Relaxed structures: PbZn2PSb

Hydrostatic pressure was applied to PbZn2PSb. The atoms and the lattice relaxed at each pressure.

PbZn2PSb (P4mm), unstable to distortion according to a learned potential, relaxed in r2SCAN (VASP):
{"group": "P4mm", "cell": {"a": 4.091, "c": 7.609}, "sites": [["P", "1a", 0, 0, 0.799], ["Pb", "1b", 0.5, 0.5, 0.9489], ["Sb", "1b", 0.5, 0.5, 0.3675], ["Zn", "2c", 0, 0.5, 0.5924]]}

PbZn2PSb (P4mm), unstable to distortion according to a learned potential, relaxed in PBE (VASP):
{"group": "P4mm", "cell": {"a": 4.105, "c": 7.728}, "sites": [["P", "1a", 0, 0, 0.8011], ["Pb", "1b", 0.5, 0.5, 0.945], ["Sb", "1b", 0.5, 0.5, 0.3652], ["Zn", "2c", 0, 0.5, 0.5945]]}

PbZn2PSb (P4mm), unstable to distortion according to a learned potential, relaxed in PW91 (Quantum ESPRESSO):
{"group": "P4mm", "cell": {"a": 4.099, "c": 7.704}, "sites": [["P", "1a", 0, 0, 0.8012], ["Pb", "1b", 0.5, 0.5, 0.9463], ["Sb", "1b", 0.5, 0.5, 0.3649], ["Zn", "2c", 0, 0.5, 0.5939]]}

PbZn2PSb (P4mm), unstable to distortion according to a learned potential, relaxed in LDA (SIESTA):
{"group": "P4mm", "cell": {"a": 3.887, "c": 7.767}, "sites": [["P", "1a", 0, 0, 0.7909], ["Pb", "1b", 0.5, 0.5, 0.9584], ["Sb", "1b", 0.5, 0.5, 0.3594], ["Zn", "2c", 0, 0.5, 0.5957]]}

PbZn2PSb (P4mm), at 1 GPa, relaxed in r2SCAN (VASP):
{"group": "P4mm", "cell": {"a": 4.05, "c": 7.596}, "sites": [["P", "1a", 0, 0, 0.7992], ["Pb", "1b", 0.5, 0.5, 0.9506], ["Sb", "1b", 0.5, 0.5, 0.3652], ["Zn", "2c", 0, 0.5, 0.5926]]}

PbZn2PSb (P4mm), at 1 GPa, relaxed in PBE (VASP):
{"group": "P4mm", "cell": {"a": 4.065, "c": 7.695}, "sites": [["P", "1a", 0, 0, 0.8014], ["Pb", "1b", 0.5, 0.5, 0.9471], ["Sb", "1b", 0.5, 0.5, 0.3628], ["Zn", "2c", 0, 0.5, 0.5945]]}

PbZn2PSb (P4mm), at 1 GPa, relaxed in LDA (SIESTA):
{"group": "P4mm", "cell": {"a": 3.858, "c": 7.75}, "sites": [["P", "1a", 0, 0, 0.7914], ["Pb", "1b", 0.5, 0.5, 0.9597], ["Sb", "1b", 0.5, 0.5, 0.3578], ["Zn", "2c", 0, 0.5, 0.5957]]}

PbZn2PSb (P4mm), at 2 GPa, relaxed in r2SCAN (VASP):
{"group": "P4mm", "cell": {"a": 4.016, "c": 7.58}, "sites": [["P", "1a", 0, 0, 0.7994], ["Pb", "1b", 0.5, 0.5, 0.9519], ["Sb", "1b", 0.5, 0.5, 0.3633], ["Zn", "2c", 0, 0.5, 0.5928]]}

PbZn2PSb (P4mm), at 2 GPa, relaxed in PBE (VASP):
{"group": "P4mm", "cell": {"a": 4.021, "c": 7.691}, "sites": [["P", "1a", 0, 0, 0.8009], ["Pb", "1b", 0.5, 0.5, 0.9501], ["Sb", "1b", 0.5, 0.5, 0.3604], ["Zn", "2c", 0, 0.5, 0.5944]]}

PbZn2PSb (P4mm), at 2 GPa, relaxed in LDA (SIESTA):
{"group": "P4mm", "cell": {"a": 3.829, "c": 7.741}, "sites": [["P", "1a", 0, 0, 0.7919], ["Pb", "1b", 0.5, 0.5, 0.9609], ["Sb", "1b", 0.5, 0.5, 0.3562], ["Zn", "2c", 0, 0.5, 0.5956]]}

PbZn2PSb (P4mm), at 3 GPa, relaxed in r2SCAN (VASP):
{"group": "P4mm", "cell": {"a": 3.968, "c": 7.612}, "sites": [["P", "1a", 0, 0, 0.7977], ["Pb", "1b", 0.5, 0.5, 0.9552], ["Sb", "1b", 0.5, 0.5, 0.361], ["Zn", "2c", 0, 0.5, 0.5932]]}

PbZn2PSb (P4mm), at 3 GPa, relaxed in PBE (VASP):
{"group": "P4mm", "cell": {"a": 3.973, "c": 7.71}, "sites": [["P", "1a", 0, 0, 0.7996], ["Pb", "1b", 0.5, 0.5, 0.9537], ["Sb", "1b", 0.5, 0.5, 0.3582], ["Zn", "2c", 0, 0.5, 0.5944]]}

PbZn2PSb (P4mm), at 3 GPa, relaxed in LDA (SIESTA):
{"group": "P4mm", "cell": {"a": 3.798, "c": 7.74}, "sites": [["P", "1a", 0, 0, 0.7921], ["Pb", "1b", 0.5, 0.5, 0.9622], ["Sb", "1b", 0.5, 0.5, 0.3548], ["Zn", "2c", 0, 0.5, 0.5955]]}

PbZn2PSb (P4mm), at 4 GPa, relaxed in r2SCAN (VASP):
{"group": "P4mm", "cell": {"a": 3.923, "c": 7.639}, "sites": [["P", "1a", 0, 0, 0.7962], ["Pb", "1b", 0.5, 0.5, 0.9583], ["Sb", "1b", 0.5, 0.5, 0.3591], ["Zn", "2c", 0, 0.5, 0.5933]]}

PbZn2PSb (P4mm), at 4 GPa, relaxed in PBE (VASP):
{"group": "P4mm", "cell": {"a": 3.935, "c": 7.712}, "sites": [["P", "1a", 0, 0, 0.7991], ["Pb", "1b", 0.5, 0.5, 0.956], ["Sb", "1b", 0.5, 0.5, 0.3565], ["Zn", "2c", 0, 0.5, 0.5943]]}

PbZn2PSb (P4mm), at 4 GPa, relaxed in PW91 (Quantum ESPRESSO):
{"group": "P4mm", "cell": {"a": 3.925, "c": 7.709}, "sites": [["P", "1a", 0, 0, 0.7988], ["Pb", "1b", 0.5, 0.5, 0.9573], ["Sb", "1b", 0.5, 0.5, 0.3562], ["Zn", "2c", 0, 0.5, 0.594]]}

PbZn2PSb (P4mm), at 4 GPa, relaxed in LDA (SIESTA):
{"group": "P4mm", "cell": {"a": 3.775, "c": 7.729}, "sites": [["P", "1a", 0, 0, 0.7926], ["Pb", "1b", 0.5, 0.5, 0.9631], ["Sb", "1b", 0.5, 0.5, 0.3536], ["Zn", "2c", 0, 0.5, 0.5955]]}
